Relaxed structures from a DFT study of these cases:
- a 2-atom Ta cluster on bare AlN(10-10)
- a single Ta adatom on bare AlN(10-10)
- a 3-atom Ta cluster on bare AlN(10-10)
- a 4-atom Ta cluster on bare AlN(10-10)

They can include metastable forms and reference structures, such as a clean host or a free molecule. Learned potentials proposed many of the starting structures, and made any amorphous part.

A slab (Al48N48Ta, net moment 1 μB), relaxed in r2SCAN+rVV10 with the first 48 atoms held:
97
Lattice="10.556 0 0 -4.6852 8.7729 0 0 0 27.4" pbc="T T F"
N 8.3 0.931 2
N 0.482 2.393 2
N 3.22 3.856 2
N 5.958 5.318 2
N -1.861 6.78 2
N 0.877 8.242 2
Al 1.306 0.851 2.201
Al 4.044 2.313 2.201
Al 6.782 3.775 2.201
Al -1.037 5.237 2.201
Al 1.701 6.699 2.201
Al 4.439 8.161 2.201
Al 6.656 0.716 2.763
N 3.024 0.928 2.84
Al -1.162 2.178 2.763
N 5.762 2.39 2.84
Al 1.576 3.64 2.763
N -2.057 3.853 2.84
Al 4.313 5.102 2.763
N 0.681 5.315 2.84
Al -3.505 6.564 2.763
N 3.419 6.777 2.84
Al -0.767 8.026 2.763
N -4.399 8.239 2.84
N 6.92 0.221 4.64
N -0.898 1.683 4.64
N 1.84 3.146 4.64
N 4.577 4.608 4.64
N -3.241 6.07 4.64
N -0.503 7.532 4.64
Al -0.01 0.019 4.68
Al 2.728 1.482 4.68
Al 5.466 2.944 4.68
Al -2.352 4.406 4.68
Al 0.386 5.868 4.68
Al 3.124 7.33 4.68
Al 5.277 0.003 5.512
N 1.644 0.218 5.535
Al 8.015 1.465 5.512
N 4.381 1.681 5.535
Al 0.197 2.927 5.512
N 7.119 3.143 5.535
Al 2.935 4.389 5.512
N -0.699 4.605 5.535
Al 5.672 5.852 5.512
N 2.039 6.067 5.535
Al -2.146 7.314 5.512
N 4.776 7.529 5.535
Al 1.373 0.751 7.34
N 8.283 0.951 7.309
N 0.475 2.418 7.309
Al 6.83 3.655 7.32
N 3.197 3.872 7.342
Al -0.964 5.13 7.32
N 5.94 5.331 7.32
N -1.862 6.802 7.32
Al 4.484 8.05 7.341
N 0.876 8.269 7.341
Al 4.117 2.201 7.363
Al 1.753 6.576 7.363
Al -3.539 6.629 8.132
Al 6.669 0.755 8.229
N 3.02 0.958 8.229
Al -1.167 2.188 8.19
Al 1.535 3.651 8.229
N -2.066 3.871 8.156
Al 4.287 5.131 8.192
N 3.397 6.796 8.229
Al -0.776 8.065 8.192
N -4.414 8.267 8.177
N 5.775 2.431 8.259
N 0.639 5.326 8.26
N -0.876 1.641 9.926
Al -2.373 4.443 9.871
N 4.605 4.573 10.048
N -3.249 6.087 9.956
N -0.49 7.491 10.049
Al 5.873 8.767 10.038
N 6.946 0.222 10.063
Al 2.765 1.47 10.105
Al 5.532 2.907 10.13
N 1.824 3.124 10.061
Al 0.379 5.794 10.13
Al 3.114 7.295 10.108
Al 5.235 0.109 10.692
Al 2.871 4.483 10.69
Al 5.603 5.989 10.65
Al -2.223 7.45 10.652
N 1.643 0.221 10.831
N 4.776 7.527 10.832
N 4.424 1.668 10.877
N 7.23 3.231 10.941
N -0.835 4.564 10.946
N 2.026 6.024 10.876
Al 8.136 1.387 10.983
Al 0.202 2.769 10.987
Ta -1.867 3.514 12.33

A slab (Al48N48Ta, net moment 1 μB), relaxed in r2SCAN+rVV10 with the first 48 atoms held:
97
Lattice="10.556 0 0 -4.6852 8.7729 0 0 0 27.4" pbc="T T F"
N 8.3 0.931 2
N 0.482 2.393 2
N 3.22 3.856 2
N 5.958 5.318 2
N -1.861 6.78 2
N 0.877 8.242 2
Al 1.306 0.851 2.201
Al 4.044 2.313 2.201
Al 6.782 3.775 2.201
Al -1.037 5.237 2.201
Al 1.701 6.699 2.201
Al 4.439 8.161 2.201
Al 6.656 0.716 2.763
N 3.024 0.928 2.84
Al -1.162 2.178 2.763
N 5.762 2.39 2.84
Al 1.576 3.64 2.763
N -2.057 3.853 2.84
Al 4.313 5.102 2.763
N 0.681 5.315 2.84
Al -3.505 6.564 2.763
N 3.419 6.777 2.84
Al -0.767 8.026 2.763
N -4.399 8.239 2.84
N 6.92 0.221 4.64
N -0.898 1.683 4.64
N 1.84 3.146 4.64
N 4.577 4.608 4.64
N -3.241 6.07 4.64
N -0.503 7.532 4.64
Al -0.01 0.019 4.68
Al 2.728 1.482 4.68
Al 5.466 2.944 4.68
Al -2.352 4.406 4.68
Al 0.386 5.868 4.68
Al 3.124 7.33 4.68
Al 5.277 0.003 5.512
N 1.644 0.218 5.535
Al 8.015 1.465 5.512
N 4.381 1.681 5.535
Al 0.197 2.927 5.512
N 7.119 3.143 5.535
Al 2.935 4.389 5.512
N -0.699 4.605 5.535
Al 5.672 5.852 5.512
N 2.039 6.067 5.535
Al -2.146 7.314 5.512
N 4.776 7.529 5.535
N 8.293 0.961 7.308
Al 4.097 2.189 7.328
N 0.452 2.41 7.344
Al 6.855 3.666 7.325
N 3.201 3.861 7.321
N 5.959 5.338 7.316
Al 1.738 6.589 7.329
N -1.859 6.804 7.341
Al 4.503 8.067 7.331
N 0.861 8.269 7.31
Al 1.384 0.745 7.357
Al -0.983 5.11 7.366
Al 4.285 5.153 8.123
N 3.41 6.787 8.144
Al 6.653 0.74 8.201
Al 9.342 2.188 8.25
N 5.75 2.426 8.18
Al 1.548 3.663 8.198
N 0.662 5.334 8.228
Al -3.51 6.593 8.189
Al -0.752 8.065 8.232
N -4.397 8.258 8.21
N 3.037 0.966 8.263
N 8.451 3.872 8.274
N 6.954 0.13 9.9
Al 5.428 3.015 9.905
Al 0.093 0.028 10.043
N 4.557 4.684 9.965
Al 3.08 7.241 9.958
Al 2.825 1.447 10.149
N 9.664 1.631 10.056
N 1.857 3.097 10.054
Al 8.174 4.355 10.147
Al 0.372 5.829 10.11
N 7.285 6.071 10.063
N -0.469 7.532 10.062
Al 0.111 3.013 10.693
Al 2.86 4.501 10.658
Al 5.548 6.071 10.69
Al -2.172 7.418 10.698
N 2.035 6.036 10.834
N 4.697 7.663 10.833
N 1.705 0.203 10.884
N 4.521 1.766 10.944
N -0.723 4.565 10.867
N 6.916 3.252 11.016
Al 0.717 8.74 10.961
Al 8.261 0.808 11.109
Ta 6.164 2.055 12.285

A slab (Al48N48Ta, net moment 1 μB), relaxed in r2SCAN+rVV10 with the first 48 atoms held:
97
Lattice="10.556 0 0 -4.6852 8.7729 0 0 0 27.4" pbc="T T F"
N 8.3 0.931 2
N 0.482 2.393 2
N 3.22 3.856 2
N 5.958 5.318 2
N -1.861 6.78 2
N 0.877 8.242 2
Al 1.306 0.851 2.201
Al 4.044 2.313 2.201
Al 6.782 3.775 2.201
Al -1.037 5.237 2.201
Al 1.701 6.699 2.201
Al 4.439 8.161 2.201
Al 6.656 0.716 2.763
N 3.024 0.928 2.84
Al -1.162 2.178 2.763
N 5.762 2.39 2.84
Al 1.576 3.64 2.763
N -2.057 3.853 2.84
Al 4.313 5.102 2.763
N 0.681 5.315 2.84
Al -3.505 6.564 2.763
N 3.419 6.777 2.84
Al -0.767 8.026 2.763
N -4.399 8.239 2.84
N 6.92 0.221 4.64
N -0.898 1.683 4.64
N 1.84 3.146 4.64
N 4.577 4.608 4.64
N -3.241 6.07 4.64
N -0.503 7.532 4.64
Al -0.01 0.019 4.68
Al 2.728 1.482 4.68
Al 5.466 2.944 4.68
Al -2.352 4.406 4.68
Al 0.386 5.868 4.68
Al 3.124 7.33 4.68
Al 5.277 0.003 5.512
N 1.644 0.218 5.535
Al 8.015 1.465 5.512
N 4.381 1.681 5.535
Al 0.197 2.927 5.512
N 7.119 3.143 5.535
Al 2.935 4.389 5.512
N -0.699 4.605 5.535
Al 5.672 5.852 5.512
N 2.039 6.067 5.535
Al -2.146 7.314 5.512
N 4.776 7.529 5.535
N 8.291 0.956 7.31
Al 4.092 2.193 7.32
N 0.461 2.409 7.342
Al 6.855 3.668 7.32
N 3.203 3.868 7.319
N 5.958 5.34 7.32
Al 1.747 6.589 7.339
N -1.862 6.808 7.341
Al 4.506 8.063 7.34
N 0.859 8.261 7.308
Al 1.379 0.738 7.364
Al -0.986 5.115 7.362
Al 4.28 5.166 8.13
Al 6.647 0.723 8.19
Al 9.353 2.189 8.229
N 5.751 2.409 8.158
Al 1.551 3.668 8.192
N 0.66 5.332 8.225
Al -3.514 6.604 8.194
N 3.406 6.803 8.172
Al -0.753 8.067 8.231
N -4.404 8.269 8.23
N 3.038 0.97 8.262
N 8.459 3.864 8.259
N 6.945 0.169 9.922
Al 5.452 2.993 9.871
N 4.561 4.629 9.954
N -3.222 6.031 10.047
Al 3.153 7.305 10.028
Al 0.022 0.006 10.112
Al 2.791 1.447 10.129
N 9.636 1.661 10.064
N 1.868 3.118 10.051
Al 8.196 4.332 10.132
Al 0.37 5.824 10.095
N -0.476 7.528 10.057
Al 0.133 3.017 10.691
Al 2.86 4.54 10.662
Al 5.604 5.978 10.656
Al -2.185 7.422 10.694
N 2.028 6.086 10.829
N 4.785 7.519 10.834
N 1.685 0.208 10.876
N 6.985 3.105 10.942
N -0.71 4.558 10.876
Al 7.982 1.349 10.958
N 4.483 1.792 10.956
Al 0.767 8.594 11.03
Ta 5.88 2.025 12.318

A slab (Al48N48Ta, net moment 1 μB), relaxed in r2SCAN+rVV10 with the first 48 atoms held:
97
Lattice="10.556 0 0 -4.6852 8.7729 0 0 0 27.4" pbc="T T F"
N 8.3 0.931 2
N 0.482 2.393 2
N 3.22 3.856 2
N 5.958 5.318 2
N -1.861 6.78 2
N 0.877 8.242 2
Al 1.306 0.851 2.201
Al 4.044 2.313 2.201
Al 6.782 3.775 2.201
Al -1.037 5.237 2.201
Al 1.701 6.699 2.201
Al 4.439 8.161 2.201
Al 6.656 0.716 2.763
N 3.024 0.928 2.84
Al -1.162 2.178 2.763
N 5.762 2.39 2.84
Al 1.576 3.64 2.763
N -2.057 3.853 2.84
Al 4.313 5.102 2.763
N 0.681 5.315 2.84
Al -3.505 6.564 2.763
N 3.419 6.777 2.84
Al -0.767 8.026 2.763
N -4.399 8.239 2.84
N 6.92 0.221 4.64
N -0.898 1.683 4.64
N 1.84 3.146 4.64
N 4.577 4.608 4.64
N -3.241 6.07 4.64
N -0.503 7.532 4.64
Al -0.01 0.019 4.68
Al 2.728 1.482 4.68
Al 5.466 2.944 4.68
Al -2.352 4.406 4.68
Al 0.386 5.868 4.68
Al 3.124 7.33 4.68
Al 5.277 0.003 5.512
N 1.644 0.218 5.535
Al 8.015 1.465 5.512
N 4.381 1.681 5.535
Al 0.197 2.927 5.512
N 7.119 3.143 5.535
Al 2.935 4.389 5.512
N -0.699 4.605 5.535
Al 5.672 5.852 5.512
N 2.039 6.067 5.535
Al -2.146 7.314 5.512
N 4.776 7.529 5.535
Al 1.356 0.729 7.325
N 8.279 0.943 7.343
Al 4.117 2.2 7.327
N 0.465 2.403 7.316
N 3.226 3.875 7.321
Al -0.994 5.132 7.332
N 5.96 5.351 7.344
Al 1.772 6.607 7.33
N -1.881 6.803 7.308
N 0.863 8.269 7.309
Al 6.825 3.652 7.358
Al 4.515 8.047 7.367
Al 1.549 3.693 8.123
N 0.677 5.329 8.145
Al 6.614 0.725 8.23
N 3.002 0.957 8.18
Al 9.373 2.2 8.188
N 8.482 3.862 8.211
Al 4.309 5.139 8.198
Al -3.485 6.613 8.249
N 3.413 6.805 8.229
Al -0.785 8.041 8.2
N 5.722 2.401 8.264
N -4.388 8.289 8.274
Al 2.691 1.555 9.901
N -0.448 7.454 9.901
N 1.789 3.203 9.963
Al 8.142 4.329 10.046
Al 0.48 5.852 9.962
Al 0.048 0.015 10.145
N 6.898 0.194 10.061
N -0.881 1.707 10.061
Al 5.442 2.849 10.149
N 4.608 4.568 10.053
N -3.203 6.038 10.056
Al 3.162 7.319 10.111
Al 7.942 1.545 10.697
Al 0.087 3.148 10.689
Al 2.884 4.513 10.661
Al 5.649 5.973 10.695
N -0.764 4.74 10.833
N 2.066 6.051 10.835
N 4.232 1.618 10.947
N 7.098 3.083 10.885
N 4.822 7.529 10.871
N 1.669 0.444 11.01
Al 0.548 8.654 10.955
Al -1.748 6.765 11.114
Ta 3.077 0.426 12.283

A slab (Al48N48Ta, net moment 1 μB), relaxed in PBEsol with the first 48 atoms held:
97
Lattice="10.556 0 0 -4.6852 8.7729 0 0 0 27.4" pbc="T T F"
N 8.3 0.931 2
N 0.482 2.393 2
N 3.22 3.856 2
N 5.958 5.318 2
N -1.861 6.78 2
N 0.877 8.242 2
Al 1.306 0.851 2.201
Al 4.044 2.313 2.201
Al 6.782 3.775 2.201
Al -1.037 5.237 2.201
Al 1.701 6.699 2.201
Al 4.439 8.161 2.201
Al 6.656 0.716 2.763
N 3.024 0.928 2.84
Al -1.162 2.178 2.763
N 5.762 2.39 2.84
Al 1.576 3.64 2.763
N -2.057 3.853 2.84
Al 4.313 5.102 2.763
N 0.681 5.315 2.84
Al -3.505 6.564 2.763
N 3.419 6.777 2.84
Al -0.767 8.026 2.763
N -4.399 8.239 2.84
N 6.92 0.221 4.64
N -0.898 1.683 4.64
N 1.84 3.146 4.64
N 4.577 4.608 4.64
N -3.241 6.07 4.64
N -0.503 7.532 4.64
Al -0.01 0.019 4.68
Al 2.728 1.482 4.68
Al 5.466 2.944 4.68
Al -2.352 4.406 4.68
Al 0.386 5.868 4.68
Al 3.124 7.33 4.68
Al 5.277 0.003 5.512
N 1.644 0.218 5.535
Al 8.015 1.465 5.512
N 4.381 1.681 5.535
Al 0.197 2.927 5.512
N 7.119 3.143 5.535
Al 2.935 4.389 5.512
N -0.699 4.605 5.535
Al 5.672 5.852 5.512
N 2.039 6.067 5.535
Al -2.146 7.314 5.512
N 4.776 7.529 5.535
N 8.285 0.96 7.314
Al 4.094 2.19 7.329
N 0.46 2.406 7.347
Al 6.856 3.662 7.332
N 3.203 3.864 7.319
N 5.963 5.337 7.325
Al 1.742 6.594 7.337
N -1.858 6.814 7.349
Al 4.51 8.07 7.336
N 0.856 8.267 7.313
Al 1.383 0.735 7.372
Al -0.992 5.113 7.365
Al 4.284 5.157 8.131
Al 6.64 0.727 8.216
Al 9.354 2.186 8.242
N 5.742 2.418 8.192
Al 1.558 3.66 8.204
N 0.664 5.325 8.225
Al -3.509 6.597 8.214
N 3.411 6.794 8.155
N -4.405 8.266 8.243
N 3.034 0.978 8.286
N 8.458 3.863 8.28
Al -0.747 8.071 8.262
N 6.972 0.142 9.923
Al 5.424 3.027 9.909
N 4.521 4.673 9.97
Al 3.216 7.304 9.977
Al 0.035 0.004 10.122
N 9.638 1.653 10.072
N 1.862 3.164 10.076
Al 0.327 5.788 10.064
N -3.21 6.026 10.07
N -0.46 7.505 10.073
Al 2.789 1.471 10.156
Al 8.183 4.305 10.165
Al 0.128 3.006 10.713
Al 2.829 4.603 10.733
Al 5.62 5.972 10.696
Al -2.168 7.433 10.712
N 1.689 0.221 10.905
N -0.721 4.547 10.92
N 1.971 6.203 10.871
N 4.797 7.524 10.872
Al 8.003 1.294 11.001
N 4.408 1.913 11.04
N 6.958 3.091 10.992
Al 0.99 8.225 11.156
Ta 5.841 1.921 12.274

A slab (Al48N48Ta, net moment 1 μB), relaxed in rev-vdW-DF2 with the first 48 atoms held:
97
Lattice="10.556 0 0 -4.6852 8.7729 0 0 0 27.4" pbc="T T F"
N 8.3 0.931 2
N 0.482 2.393 2
N 3.22 3.856 2
N 5.958 5.318 2
N -1.861 6.78 2
N 0.877 8.242 2
Al 1.306 0.851 2.201
Al 4.044 2.313 2.201
Al 6.782 3.775 2.201
Al -1.037 5.237 2.201
Al 1.701 6.699 2.201
Al 4.439 8.161 2.201
Al 6.656 0.716 2.763
N 3.024 0.928 2.84
Al -1.162 2.178 2.763
N 5.762 2.39 2.84
Al 1.576 3.64 2.763
N -2.057 3.853 2.84
Al 4.313 5.102 2.763
N 0.681 5.315 2.84
Al -3.505 6.564 2.763
N 3.419 6.777 2.84
Al -0.767 8.026 2.763
N -4.399 8.239 2.84
N 6.92 0.221 4.64
N -0.898 1.683 4.64
N 1.84 3.146 4.64
N 4.577 4.608 4.64
N -3.241 6.07 4.64
N -0.503 7.532 4.64
Al -0.01 0.019 4.68
Al 2.728 1.482 4.68
Al 5.466 2.944 4.68
Al -2.352 4.406 4.68
Al 0.386 5.868 4.68
Al 3.124 7.33 4.68
Al 5.277 0.003 5.512
N 1.644 0.218 5.535
Al 8.015 1.465 5.512
N 4.381 1.681 5.535
Al 0.197 2.927 5.512
N 7.119 3.143 5.535
Al 2.935 4.389 5.512
N -0.699 4.605 5.535
Al 5.672 5.852 5.512
N 2.039 6.067 5.535
Al -2.146 7.314 5.512
N 4.776 7.529 5.535
N 8.285 0.96 7.322
Al 4.095 2.189 7.336
Al 6.856 3.661 7.339
N 3.203 3.865 7.324
N 5.963 5.338 7.331
Al 1.743 6.593 7.342
Al 4.511 8.069 7.342
N 0.856 8.267 7.32
Al 1.383 0.734 7.379
N 0.461 2.407 7.353
Al -0.992 5.112 7.371
N -1.859 6.814 7.355
Al 4.286 5.154 8.146
Al 6.641 0.724 8.23
N 5.742 2.417 8.205
Al 1.559 3.66 8.216
N 0.665 5.325 8.236
Al -3.509 6.597 8.225
N 3.412 6.794 8.168
N 3.035 0.978 8.299
Al 9.356 2.186 8.254
N 8.459 3.864 8.292
Al -0.747 8.069 8.274
N -4.405 8.267 8.255
N 6.971 0.145 9.946
Al 5.43 3.019 9.929
N 4.526 4.666 9.989
Al 3.216 7.306 9.994
Al 0.033 0.003 10.143
N 9.639 1.654 10.09
N 1.861 3.164 10.092
Al 0.33 5.786 10.079
N -3.21 6.027 10.086
N -0.461 7.502 10.089
Al 2.788 1.472 10.175
Al 8.184 4.309 10.184
Al 5.623 5.964 10.73
Al -2.165 7.427 10.749
Al 0.131 3 10.751
Al 2.836 4.595 10.772
N 1.69 0.218 10.924
N -0.718 4.546 10.938
N 1.975 6.198 10.886
N 4.8 7.517 10.887
Al 7.996 1.314 11.02
N 6.964 3.088 11.007
N 4.408 1.912 11.062
Al 0.987 8.22 11.183
Ta 5.828 1.916 12.321

A slab (Al48N48Ta2), relaxed in r2SCAN+rVV10 with the first 48 atoms held:
98
Lattice="10.556 0 0 -4.6852 8.7729 0 0 0 27.4" pbc="T T F"
N 8.3 0.931 2
N 0.482 2.393 2
N 3.22 3.856 2
N 5.958 5.318 2
N -1.861 6.78 2
N 0.877 8.242 2
Al 1.306 0.851 2.201
Al 4.044 2.313 2.201
Al 6.782 3.775 2.201
Al -1.037 5.237 2.201
Al 1.701 6.699 2.201
Al 4.439 8.161 2.201
Al 6.656 0.716 2.763
N 3.024 0.928 2.84
Al -1.162 2.178 2.763
N 5.762 2.39 2.84
Al 1.576 3.64 2.763
N -2.057 3.853 2.84
Al 4.313 5.102 2.763
N 0.681 5.315 2.84
Al -3.505 6.564 2.763
N 3.419 6.777 2.84
Al -0.767 8.026 2.763
N -4.399 8.239 2.84
N 6.92 0.221 4.64
N -0.898 1.683 4.64
N 1.84 3.146 4.64
N 4.577 4.608 4.64
N -3.241 6.07 4.64
N -0.503 7.532 4.64
Al -0.01 0.019 4.68
Al 2.728 1.482 4.68
Al 5.466 2.944 4.68
Al -2.352 4.406 4.68
Al 0.386 5.868 4.68
Al 3.124 7.33 4.68
Al 5.277 0.003 5.512
N 1.644 0.218 5.535
Al 8.015 1.465 5.512
N 4.381 1.681 5.535
Al 0.197 2.927 5.512
N 7.119 3.143 5.535
Al 2.935 4.389 5.512
N -0.699 4.605 5.535
Al 5.672 5.852 5.512
N 2.039 6.067 5.535
Al -2.146 7.314 5.512
N 4.776 7.529 5.535
Al 1.363 0.74 7.339
N 8.293 0.953 7.316
Al 4.101 2.198 7.329
N 0.466 2.419 7.34
Al 6.844 3.665 7.33
N 3.205 3.868 7.316
N 5.95 5.339 7.319
Al 1.756 6.588 7.342
N -1.864 6.802 7.34
Al 4.499 8.051 7.343
N 0.867 8.264 7.316
Al -0.973 5.119 7.351
Al 6.652 0.732 8.191
N 3.017 0.948 8.213
Al 9.365 2.191 8.213
N 5.755 2.407 8.198
Al 1.562 3.691 8.204
N 8.475 3.867 8.235
Al 4.277 5.146 8.166
N 0.662 5.348 8.228
Al -3.525 6.603 8.182
N 3.402 6.803 8.194
Al -0.756 8.056 8.212
N -4.41 8.268 8.221
N 6.946 0.181 9.968
Al 2.669 1.436 10.02
Al 5.478 2.95 9.974
N 1.851 3.125 10.029
N 4.59 4.595 9.957
N -3.222 6.041 10.036
N 9.644 1.656 10.054
Al -2.297 4.39 10.063
Al 0.433 5.829 10.118
Al 3.135 7.262 10.065
N -0.451 7.534 10.068
Al 5.875 8.757 10.095
Al 0.135 3.03 10.676
Al 5.596 5.956 10.671
Al -2.178 7.421 10.672
N 4.375 1.659 10.776
N 4.778 7.51 10.843
Al 5.351 0.04 10.873
N 1.66 0.187 10.864
Al 8.012 1.345 10.938
N 7.1 3.143 10.875
Al 2.941 4.44 10.87
N -0.689 4.581 10.876
N 2.077 6.015 10.862
Ta 4.423 2.138 12.676
Ta 6.742 2.822 12.774

A slab (Al48N48Ta2), relaxed in r2SCAN+rVV10 with the first 48 atoms held:
98
Lattice="10.556 0 0 -4.6852 8.7729 0 0 0 27.4" pbc="T T F"
N 8.3 0.931 2
N 0.482 2.393 2
N 3.22 3.856 2
N 5.958 5.318 2
N -1.861 6.78 2
N 0.877 8.242 2
Al 1.306 0.851 2.201
Al 4.044 2.313 2.201
Al 6.782 3.775 2.201
Al -1.037 5.237 2.201
Al 1.701 6.699 2.201
Al 4.439 8.161 2.201
Al 6.656 0.716 2.763
N 3.024 0.928 2.84
Al -1.162 2.178 2.763
N 5.762 2.39 2.84
Al 1.576 3.64 2.763
N -2.057 3.853 2.84
Al 4.313 5.102 2.763
N 0.681 5.315 2.84
Al -3.505 6.564 2.763
N 3.419 6.777 2.84
Al -0.767 8.026 2.763
N -4.399 8.239 2.84
N 6.92 0.221 4.64
N -0.898 1.683 4.64
N 1.84 3.146 4.64
N 4.577 4.608 4.64
N -3.241 6.07 4.64
N -0.503 7.532 4.64
Al -0.01 0.019 4.68
Al 2.728 1.482 4.68
Al 5.466 2.944 4.68
Al -2.352 4.406 4.68
Al 0.386 5.868 4.68
Al 3.124 7.33 4.68
Al 5.277 0.003 5.512
N 1.644 0.218 5.535
Al 8.015 1.465 5.512
N 4.381 1.681 5.535
Al 0.197 2.927 5.512
N 7.119 3.143 5.535
Al 2.935 4.389 5.512
N -0.699 4.605 5.535
Al 5.672 5.852 5.512
N 2.039 6.067 5.535
Al -2.146 7.314 5.512
N 4.776 7.529 5.535
Al 1.365 0.734 7.349
N 8.289 0.949 7.306
Al 4.102 2.194 7.345
N 0.46 2.409 7.332
Al 6.848 3.661 7.345
N 3.203 3.872 7.322
Al -0.972 5.123 7.349
N 5.952 5.341 7.322
Al 1.759 6.594 7.336
N -1.862 6.806 7.332
Al 4.494 8.055 7.336
N 0.868 8.261 7.306
Al 6.625 0.773 8.176
N 3.002 0.957 8.225
Al 9.348 2.204 8.206
N 5.738 2.434 8.199
Al 1.561 3.655 8.187
N -2.069 3.887 8.224
Al 4.309 5.111 8.171
N 0.689 5.337 8.237
Al -3.51 6.585 8.186
N 3.417 6.781 8.224
Al -0.763 8.079 8.205
N 6.134 8.245 8.238
N 6.921 0.219 9.913
N 9.661 1.655 10.016
N 1.86 3.12 10.04
N 4.6 4.565 10.005
N 7.325 6.038 10.04
Al 3.109 7.358 10.004
N -0.481 7.512 10.014
Al 0.049 0.04 10.063
Al 2.788 1.425 10.113
Al 5.52 2.844 10.094
Al 8.217 4.324 10.113
Al 0.336 5.83 10.062
Al 0.128 3.016 10.665
Al 2.936 4.421 10.713
Al 5.645 5.868 10.712
Al -2.181 7.421 10.663
Al 5.317 0.051 10.931
N 1.661 0.186 10.879
Al 7.953 1.459 10.934
N 4.414 1.633 10.871
N 7.14 3.089 10.873
N -0.682 4.573 10.878
N 2.064 6.027 10.901
N 4.796 7.486 10.903
Ta 1.959 6.946 12.681
Ta 4.088 8.084 12.681

A slab (Al48N48Ta2, net moment 2 μB), relaxed in r2SCAN+rVV10 with the first 48 atoms held:
98
Lattice="10.556 0 0 -4.6852 8.7729 0 0 0 27.4" pbc="T T F"
N 8.3 0.931 2
N 0.482 2.393 2
N 3.22 3.856 2
N 5.958 5.318 2
N -1.861 6.78 2
N 0.877 8.242 2
Al 1.306 0.851 2.201
Al 4.044 2.313 2.201
Al 6.782 3.775 2.201
Al -1.037 5.237 2.201
Al 1.701 6.699 2.201
Al 4.439 8.161 2.201
Al 6.656 0.716 2.763
N 3.024 0.928 2.84
Al -1.162 2.178 2.763
N 5.762 2.39 2.84
Al 1.576 3.64 2.763
N -2.057 3.853 2.84
Al 4.313 5.102 2.763
N 0.681 5.315 2.84
Al -3.505 6.564 2.763
N 3.419 6.777 2.84
Al -0.767 8.026 2.763
N -4.399 8.239 2.84
N 6.92 0.221 4.64
N -0.898 1.683 4.64
N 1.84 3.146 4.64
N 4.577 4.608 4.64
N -3.241 6.07 4.64
N -0.503 7.532 4.64
Al -0.01 0.019 4.68
Al 2.728 1.482 4.68
Al 5.466 2.944 4.68
Al -2.352 4.406 4.68
Al 0.386 5.868 4.68
Al 3.124 7.33 4.68
Al 5.277 0.003 5.512
N 1.644 0.218 5.535
Al 8.015 1.465 5.512
N 4.381 1.681 5.535
Al 0.197 2.927 5.512
N 7.119 3.143 5.535
Al 2.935 4.389 5.512
N -0.699 4.605 5.535
Al 5.672 5.852 5.512
N 2.039 6.067 5.535
Al -2.146 7.314 5.512
N 4.776 7.529 5.535
Al 1.373 0.749 7.341
N 8.281 0.947 7.307
N 0.479 2.418 7.307
Al 6.827 3.655 7.32
N 3.2 3.874 7.343
Al -0.962 5.132 7.32
N 5.94 5.331 7.32
N -1.862 6.802 7.32
Al 4.487 8.049 7.341
N 0.872 8.268 7.343
Al 4.113 2.2 7.364
Al 1.756 6.579 7.364
Al -3.536 6.623 8.138
Al 6.665 0.753 8.226
N 3.014 0.959 8.237
Al -1.167 2.187 8.172
Al 1.539 3.653 8.226
N -2.064 3.867 8.15
Al 4.29 5.137 8.197
N 3.399 6.802 8.237
Al -0.782 8.065 8.198
N -4.412 8.264 8.179
N 5.771 2.428 8.255
N 0.645 5.328 8.255
N -0.877 1.644 9.911
Al -2.362 4.426 9.873
N -3.239 6.067 9.953
Al -4.683 8.77 10.035
N 6.944 0.229 10.065
Al 2.745 1.465 10.121
Al 5.513 2.905 10.122
N 1.82 3.13 10.064
N 4.605 4.577 10.05
Al 0.392 5.808 10.122
Al 3.127 7.307 10.121
N -0.493 7.492 10.051
Al 5.229 0.111 10.689
Al 2.873 4.489 10.688
Al 5.623 5.975 10.678
Al -2.22 7.423 10.68
N 1.64 0.197 10.847
N 4.796 7.52 10.846
Al 8.091 1.467 10.934
N 4.41 1.666 10.88
Al 0.153 2.864 10.934
N 7.208 3.198 10.92
N -0.794 4.561 10.92
N 2.036 6.034 10.879
Ta -1.974 3.698 12.402
Ta -0.883 1.655 13.138
